Relaxed surfaces of Ta6Au3N2 (P-31m)

Miller indices refer to the conventional cell with roughly a = 5.3 Å, c = 14.1 Å. A slab's termination, or an adsorbate's site, needn't be the most stable one. Unless it was free, the lattice is the bulk crystal's, which may come from another functional.

A (0001) slab (6 Au, 4 N and 12 Ta atoms), relaxed in r2SCAN:
22
Lattice="5.2475 0 0 -2.6237 4.5444 0 0 0 26.7151" pbc="T T F"
Au 3.508 0 7.467
Au 0.87 1.507 7.467
Au -1.754 3.038 7.467
Ta 1.827 0 9.683
Ta -0.913 1.582 9.683
Ta 1.71 2.962 9.683
N 0 0 10.853
Ta 3.504 0 12.102
Ta 0.872 1.51 12.102
Ta -1.752 3.035 12.102
N 2.624 1.515 13.358
N 0 3.03 13.358
Ta 1.743 0 14.614
Ta -0.872 1.51 14.614
Ta 1.752 3.035 14.614
N 0 0 15.862
Ta 3.421 0 17.032
Ta 0.913 1.582 17.032
Ta -1.71 2.962 17.032
Au 1.74 0 19.248
Au -0.87 1.507 19.248
Au 1.754 3.038 19.248

A (0001) slab with H added as an adsorbate (18 Au, 1 H, 12 N and 36 Ta atoms), relaxed in r2SCAN with the first 36 atoms held:
67
Lattice="0 9.0889 0 -7.8712 4.5444 0 0 0 26.7151" pbc="T T F"
Au -1.754 3.038 6.217
Au -4.363 4.544 6.217
Au -7.001 6.051 6.217
Au -1.754 6.051 6.217
Au -4.378 7.582 6.217
Au -6.987 9.089 6.217
Au -1.74 9.089 6.217
Au -4.378 10.596 6.217
Au -7.001 12.127 6.217
Ta -0.913 1.582 8.433
Ta -3.537 2.962 8.433
Ta -6.044 4.544 8.433
Ta -0.797 4.544 8.433
Ta -3.537 6.127 8.433
Ta -6.161 7.507 8.433
Ta -0.913 7.507 8.433
Ta -3.421 9.089 8.433
Ta -6.161 10.671 8.433
N 0 0 9.603
N -2.624 4.544 9.603
N -5.247 9.089 9.603
Ta -1.752 3.035 10.852
Ta -4.367 4.544 10.852
Ta -7 6.054 10.852
Ta -1.752 6.054 10.852
Ta -4.376 7.579 10.852
Ta -6.991 9.089 10.852
Ta -1.743 9.089 10.852
Ta -4.376 10.599 10.852
Ta -7 12.124 10.852
N -2.624 1.515 12.108
N -5.247 3.03 12.108
N 0 3.03 12.108
N -5.247 6.059 12.108
N 0 6.059 12.108
N -2.624 7.574 12.108
Ta -0.873 1.51 13.362
Ta -3.492 3.036 13.363
Ta -6.13 4.544 13.353
Ta -0.878 4.544 13.371
Ta -3.492 6.053 13.363
Ta -6.12 7.579 13.366
Ta -0.873 7.579 13.362
Ta -3.504 9.089 13.363
Ta -6.12 10.599 13.366
N -2.619 4.544 14.619
N -5.252 9.089 14.613
N -0.009 9.089 14.619
Ta -4.501 4.544 15.748
Ta -1.712 2.961 15.791
Ta -6.942 6.12 15.752
Ta -1.712 6.128 15.791
Ta -4.34 7.515 15.788
Ta -7.071 9.089 15.812
Ta -1.848 9.089 15.766
Ta -4.34 10.663 15.788
Ta -6.942 12.057 15.752
Au -0.87 1.513 17.967
Au -3.502 3.053 17.968
Au -0.879 4.544 18.014
Au -3.502 6.036 17.968
Au -6.118 7.574 17.994
Au -0.87 7.576 17.967
Au -3.508 9.089 18.007
Au -6.118 10.603 17.994
Au -6.17 4.544 18.101
H -6.197 4.544 19.743

A (0001) slab with H added as an adsorbate (18 Au, 1 H, 12 N and 36 Ta atoms), relaxed in r2SCAN with the first 36 atoms held:
67
Lattice="0 9.0889 0 -7.8712 4.5444 0 0 0 26.7151" pbc="T T F"
Au -1.754 3.038 6.217
Au -4.363 4.544 6.217
Au -7.001 6.051 6.217
Au -1.754 6.051 6.217
Au -4.378 7.582 6.217
Au -6.987 9.089 6.217
Au -1.74 9.089 6.217
Au -4.378 10.596 6.217
Au -7.001 12.127 6.217
Ta -0.913 1.582 8.433
Ta -3.537 2.962 8.433
Ta -6.044 4.544 8.433
Ta -0.797 4.544 8.433
Ta -3.537 6.127 8.433
Ta -6.161 7.507 8.433
Ta -0.913 7.507 8.433
Ta -3.421 9.089 8.433
Ta -6.161 10.671 8.433
N 0 0 9.603
N -2.624 4.544 9.603
N -5.247 9.089 9.603
Ta -1.752 3.035 10.852
Ta -4.367 4.544 10.852
Ta -7 6.054 10.852
Ta -1.752 6.054 10.852
Ta -4.376 7.579 10.852
Ta -6.991 9.089 10.852
Ta -1.743 9.089 10.852
Ta -4.376 10.599 10.852
Ta -7 12.124 10.852
N -2.624 1.515 12.108
N -5.247 3.03 12.108
N 0 3.03 12.108
N -5.247 6.059 12.108
N 0 6.059 12.108
N -2.624 7.574 12.108
Ta -0.871 1.508 13.354
Ta -3.495 3.036 13.365
Ta -6.13 4.544 13.354
Ta -0.879 4.542 13.369
Ta -3.499 6.054 13.369
Ta -6.117 7.583 13.364
Ta -0.873 7.577 13.365
Ta -3.503 9.09 13.367
Ta -6.118 10.6 13.367
N 0.001 0.001 14.626
N -2.625 4.542 14.614
N -5.247 9.09 14.616
Ta -6.94 6.158 15.725
Ta -1.724 2.936 15.792
Ta -4.466 4.52 15.792
Ta -1.712 6.124 15.782
Ta -4.322 7.514 15.798
Ta -7.074 9.103 15.798
Ta -1.843 9.117 15.756
Ta -4.34 10.661 15.805
Ta -6.925 12.051 15.756
Au -0.893 7.543 17.935
Au -0.778 1.489 18.006
Au -3.503 3.022 18.019
Au -0.896 4.523 17.994
Au -6.193 4.615 18.006
Au -3.506 6.03 17.994
Au -6.083 7.642 17.98
Au -3.488 9.102 18.019
Au -6.116 10.619 18.019
H -7.447 5.28 19.265

A (0001) slab with H added as an adsorbate (18 Au, 1 H, 12 N and 36 Ta atoms), relaxed in r2SCAN with the first 36 atoms held:
67
Lattice="0 9.0889 0 -7.8712 4.5444 0 0 0 26.7151" pbc="T T F"
Au -1.754 3.038 6.217
Au -4.363 4.544 6.217
Au -7.001 6.051 6.217
Au -1.754 6.051 6.217
Au -4.378 7.582 6.217
Au -6.987 9.089 6.217
Au -1.74 9.089 6.217
Au -4.378 10.596 6.217
Au -7.001 12.127 6.217
Ta -0.913 1.582 8.433
Ta -3.537 2.962 8.433
Ta -6.044 4.544 8.433
Ta -0.797 4.544 8.433
Ta -3.537 6.127 8.433
Ta -6.161 7.507 8.433
Ta -0.913 7.507 8.433
Ta -3.421 9.089 8.433
Ta -6.161 10.671 8.433
N 0 0 9.603
N -2.624 4.544 9.603
N -5.247 9.089 9.603
Ta -1.752 3.035 10.852
Ta -4.367 4.544 10.852
Ta -7 6.054 10.852
Ta -1.752 6.054 10.852
Ta -4.376 7.579 10.852
Ta -6.991 9.089 10.852
Ta -1.743 9.089 10.852
Ta -4.376 10.599 10.852
Ta -7 12.124 10.852
N -2.624 1.515 12.108
N -5.247 3.03 12.108
N 0 3.03 12.108
N -5.247 6.059 12.108
N 0 6.059 12.108
N -2.624 7.574 12.108
Ta -0.871 1.508 13.361
Ta -3.494 3.036 13.361
Ta -6.128 4.543 13.368
Ta -0.874 4.547 13.366
Ta -3.494 6.055 13.368
Ta -6.12 7.58 13.368
Ta -0.873 7.572 13.366
Ta -3.506 9.089 13.361
Ta -6.125 10.603 13.366
N -7.864 4.547 14.602
N -2.629 4.549 14.602
N -5.249 9.081 14.602
Ta -1.666 3.027 15.758
Ta -4.459 4.541 15.775
Ta -6.957 6.135 15.775
Ta -1.706 6.101 15.816
Ta -4.327 7.502 15.775
Ta -1.793 9.018 15.758
Ta -7.055 9.106 15.816
Ta -4.412 10.677 15.758
Ta -6.982 12.06 15.816
H -2.624 1.515 16.243
Au -0.8 1.499 18.007
Au -3.521 3.102 18.007
Au -6.135 4.539 18.013
Au -0.863 4.54 18.034
Au -3.487 6.05 18.013
Au -6.12 7.588 18.013
Au -0.884 7.566 18.034
Au -3.55 9.033 18.007
Au -6.124 10.616 18.034
